Relaxed surfaces of LiTl2CrF6 (R-3m)

Miller indices refer to the conventional cell with roughly a = 5.9 Å, c = 28.5 Å. A slab's termination, or an adsorbate's site, needn't be the most stable one. Unless it was free, the lattice is the bulk crystal's, which may come from another functional.

A (01-12) slab (6 Cr, 36 F, 6 Li and 12 Tl atoms, net moment 18 μB), relaxed in r2SCAN:
60
Lattice="5.8699 0 0 0 10.0908 0 0 0 28.1593" pbc="T T F"
Tl 0 0.856 7.469
F 2.935 0.959 7.552
Tl 2.935 8.132 7.981
F 0 8.317 8.104
F 1.309 5.809 8.184
F 4.561 5.809 8.184
Li 0 4.121 8.631
F 1.512 2.86 8.922
F 4.358 2.86 8.922
Cr 0 6.731 9.177
Cr 2.935 1.599 9.314
F 1.521 0.326 9.708
F 4.349 0.326 9.708
F 0 5.151 10.298
F 1.312 7.625 10.263
F 4.557 7.625 10.263
Li 0 9.263 10.308
Tl 2.935 5.016 10.356
F 2.935 2.13 11.182
Tl 0 2.439 11.456
Tl 2.935 9.171 11.992
F 0 9.5 12.225
Tl 0 6.549 12.808
F 1.623 4.112 12.99
F 4.247 4.112 12.99
F 2.935 6.577 13.047
Li 2.935 2.351 13.139
F 1.375 1.216 13.69
F 4.495 1.216 13.69
Cr 2.935 4.969 14.08
Cr 0 10.014 14.08
F 1.375 8.722 14.47
F 4.495 8.722 14.47
Li 2.935 7.587 15.02
F 2.935 3.361 15.112
F 1.623 5.825 15.17
F 4.247 5.825 15.17
Tl 0 3.389 15.351
F 0 0.437 15.934
Tl 2.935 0.767 16.167
Tl 0 7.499 16.703
F 2.935 7.808 16.978
Tl 2.935 4.922 17.803
Li 0 0.675 17.851
F 1.312 2.313 17.896
F 4.557 2.313 17.896
F 0 4.787 17.861
F 1.521 9.612 18.452
F 4.349 9.612 18.452
Cr 2.935 8.338 18.845
Cr 0 3.206 18.982
F 1.512 7.078 19.238
F 4.358 7.078 19.238
Li 0 5.817 19.528
F 1.309 4.129 19.975
F 4.561 4.129 19.975
F 0 1.621 20.056
Tl 2.935 1.806 20.178
F 2.935 8.979 20.608
Tl 0 9.082 20.69

A (11-20) slab (8 Cr, 48 F, 8 Li and 16 Tl atoms, net moment 24 μB), relaxed in r2SCAN with the first 32 atoms held:
80
Lattice="10.0908 0 0 -3.4146 9.5764 0 0 0 25.9587" pbc="T T F"
Cr 0 0 11.512
Li 2.628 0.937 11.512
F 8.478 1.022 11.512
Tl 5.865 2.091 11.512
F 2.844 2.924 11.512
Tl -0.085 3.568 11.512
Cr 3.338 4.788 11.512
Tl 6.761 6.009 11.512
F 3.832 6.652 11.512
Tl 0.811 7.485 11.512
F -1.802 8.555 11.512
Li 4.048 8.639 11.512
F 0.855 1.103 12.814
F 5.821 8.473 12.814
F 4.633 4.406 12.889
F 2.043 5.171 12.889
F 3.751 0.382 13.07
F 7.529 3.685 13.144
F -0.852 5.891 13.144
F 2.926 9.194 13.07
Cr 5.045 0 14.447
Tl 8.468 1.22 14.447
F 5.539 1.864 14.447
Tl 2.518 2.697 14.447
F -0.095 3.767 14.447
Li 5.755 3.851 14.447
Cr -1.707 4.788 14.447
Li 0.921 5.725 14.447
F 6.771 5.81 14.447
Tl 4.158 6.88 14.447
F 1.137 7.712 14.447
Tl -1.792 8.356 14.447
F 7.53 3.589 7.36
F -0.854 5.988 7.36
F 3.676 0.38 7.472
F 3 9.196 7.472
Tl 8.318 1.312 8.33
Tl -1.642 8.264 8.33
Cr -1.707 4.788 8.535
F -0.023 3.879 8.596
F 6.699 5.697 8.596
Cr 5.045 0 8.693
F 5.581 1.867 8.731
Tl 2.532 2.557 8.671
Tl 4.144 7.019 8.671
F 1.095 7.71 8.731
Li 5.987 3.749 8.776
Li 0.689 5.828 8.776
F 7.608 3.627 9.892
F -0.932 5.949 9.892
F 3.74 0.431 10.081
F 4.61 4.385 10.108
F 2.066 5.192 10.108
F 2.936 9.145 10.081
F 0.87 1.111 10.2
F 5.807 8.466 10.2
F 7.514 3.678 15.759
F -0.838 5.899 15.759
F 3.773 0.404 15.851
F 4.643 4.357 15.878
F 2.033 5.22 15.878
F 2.903 9.173 15.851
F 0.775 1.161 16.067
F 5.901 8.415 16.067
Li 2.396 1.04 17.183
F 2.802 2.922 17.227
F 3.874 6.655 17.227
Li 4.28 8.537 17.183
Tl 5.851 2.231 17.288
Cr 3.338 4.788 17.265
Tl 0.825 7.345 17.288
Cr 0 0 17.424
F 8.406 0.909 17.362
F -1.73 8.667 17.362
Tl 0.066 3.476 17.629
Tl 6.611 6.101 17.629
F 4.708 4.408 18.487
F 1.968 5.168 18.487
F 0.853 1.2 18.599
F 5.823 8.377 18.599

A (11-26) slab (10 Cr, 60 F, 10 Li and 20 Tl atoms, net moment 30 μB), relaxed in r2SCAN with the first 42 atoms held:
100
Lattice="10.167 0 0 3.389 11.1711 0 0 0 27.8783" pbc="T T F"
Cr 3.389 5.002 11.442
Cr 5.083 10.588 11.442
F 4.141 3.318 11.932
F 0.105 0.345 12.015
Tl 10.167 5.954 12.03
F 4.289 8.936 12.04
F 4.893 6.003 12.06
Tl 5.083 0.672 12.217
F 9.224 3.144 12.213
F 9.372 8.841 12.194
Li 8.472 1.086 12.473
Li 3.389 7.376 12.908
F 2.637 5.318 13.168
Tl 6.778 7.791 13.164
F 5.878 10.793 13.187
F 6.969 2.46 13.321
F 10.962 10.698 13.341
Tl 1.694 2.508 13.351
F 7.721 5.145 13.449
F 11.757 8.117 13.366
Cr 8.472 3.46 13.939
Cr 10.167 9.046 13.939
F 9.224 1.776 14.43
Tl 5.083 4.412 14.527
F 9.372 7.394 14.537
F 8.577 9.974 14.513
F 9.976 4.46 14.557
F 4.141 1.602 14.71
F 4.289 7.299 14.691
Tl 3.389 10.301 14.714
Li 6.778 10.715 14.97
Li 8.472 5.834 15.405
F 7.721 3.776 15.665
Tl 11.861 6.249 15.661
F 10.962 9.251 15.684
F 1.885 0.918 15.819
Tl 6.778 0.966 15.849
F 5.878 9.156 15.838
F 2.637 3.603 15.946
F 6.673 6.575 15.863
Cr 3.389 1.918 16.436
Cr 5.083 7.504 16.436
F 9.09 5.819 7.218
F 5.878 0.606 7.376
Li 7.967 4.254 7.812
Tl 7.14 10.717 8.054
F 7.516 2.589 8.432
F 7.794 8.238 8.375
Tl 11.639 5.439 8.472
F 6.865 5.621 8.49
F 8.305 0.026 8.551
Cr 8.496 6.545 8.866
Cr 6.713 0.921 9.002
F 10.173 7.337 9.337
F 9.163 4.832 9.494
F 5.103 1.828 9.614
Tl 10.013 1.753 9.557
Tl 5.181 7.476 9.555
F 4.13 4.69 9.732
F 4.294 10.357 9.747
F 9.283 10.461 9.698
Li 3.543 2.596 10.252
Li 8.422 8.92 10.485
Tl 11.833 9.366 10.499
F 7.833 7.025 10.616
F 2.486 1.076 10.833
F 7.587 1.179 10.76
F 1.901 3.992 10.771
F 6.659 9.645 10.843
Tl 6.773 4.002 10.852
F 2.626 6.654 10.875
F 4.152 0.266 17.003
Tl 10.172 2.919 17.026
F 4.292 5.844 17.045
F 3.508 8.447 17.035
F 4.877 2.928 17.108
F 9.358 5.741 17.118
F 12.501 11.067 17.262
Tl 8.501 8.726 17.38
Li 11.912 9.171 17.394
Li 3.235 4.325 17.627
F 2.648 2.23 18.147
F 5.873 7.735 18.131
F 11.051 7.63 18.181
F 1.675 5.093 18.264
Tl 6.932 5.167 18.321
Tl 4.986 10.615 18.323
F 7.782 2.089 18.384
F 10.161 10.755 18.541
Cr 10.232 6 18.877
Cr 8.448 0.376 19.012
F 8.64 6.895 19.327
F 10.08 1.299 19.388
Tl 5.306 1.482 19.406
F 9.429 4.332 19.446
F 12.54 9.853 19.503
Tl 3.027 7.375 19.824
Li 8.978 2.667 20.066
F 11.067 6.315 20.503
F 7.855 1.102 20.66

A (11-23) slab (8 Cr, 48 F, 8 Li and 16 Tl atoms, net moment 24 μB), relaxed in r2SCAN with the first 34 atoms held:
80
Lattice="10.0908 0 0 1.7073 10.0226 0 0 0 27.4439" pbc="T T F"
F 11.228 9.207 11.36
Cr 6.676 5.738 11.596
F 2.125 2.269 11.831
F 7.531 4.067 11.942
Tl 8.299 8.9 11.926
F 2.926 7.29 12.004
Li 9.304 5.291 12.419
F 5.064 5.25 12.493
Tl 9.194 1.872 12.563
F 10.427 6.925 12.676
F 4.114 0.255 12.809
Cr 1.631 8.317 12.998
F 7.531 6.356 13.187
F 2.926 9.709 13.32
Tl 2.451 4.739 13.433
F 6.581 1.361 13.502
Li 2.341 1.32 13.577
F 10.427 9.344 13.991
F 4.114 2.544 14.053
Tl 5.053 7.734 14.07
F 9.52 4.341 14.164
Cr 4.969 0.872 14.4
F 2.125 7.426 14.635
Tl 6.592 4.034 14.73
F 7.531 9.224 14.747
F 1.218 2.424 14.808
Li 7.597 0.425 15.223
F 3.356 0.384 15.297
Tl 9.194 7.028 15.367
F 8.719 2.059 15.48
F 4.114 5.412 15.613
Cr 10.014 3.451 15.802
F 5.824 1.49 15.991
F 1.218 4.843 16.124
F 7.699 9.607 7.111
F 8.474 0.733 8.065
F 6.009 2.094 8.187
Li 4.279 1.564 8.383
Tl 6.879 7.476 8.419
Cr 6.716 0.37 8.629
F 0.911 4.137 8.731
Tl 8.323 3.469 8.932
F 2.86 2.194 9.247
F 9.008 8.663 9.224
F 4.934 0.075 9.411
Li 9.171 0.384 9.82
Tl 10.858 6.596 9.856
F 10.349 1.827 9.967
F 5.802 5.084 10.041
Cr 1.576 3.22 10.224
F 7.426 1.114 10.309
F 2.855 4.63 10.544
F 8.274 6.211 10.632
Tl 4.182 9.703 10.823
Li 4.071 5.968 11.03
F 5.798 7.391 11.13
Tl 5.142 2.617 11.344
F 10.402 4.249 11.266
F 6.519 6.561 16.213
Li 2.395 6.486 16.376
Tl 2.472 9.873 16.475
F 8.707 4.483 16.778
F 4.092 7.683 16.829
F 9.574 9.491 16.809
Tl 3.367 2.96 16.918
Cr 4.956 6.032 17.231
F 0.455 2.582 17.386
F 11.265 7.432 17.448
F 5.852 4.366 17.454
Li 7.508 5.7 17.75
Tl 6.611 9.049 17.853
F 8.665 7.172 18.043
F 3.344 5.463 18.075
Tl 7.968 1.875 18.356
Cr 10.011 8.524 18.472
F 5.948 6.642 18.704
F 11.285 9.896 18.748
Tl 0.927 5.328 19.113
F 8.692 9.598 19.294
F 10.482 7.555 19.984
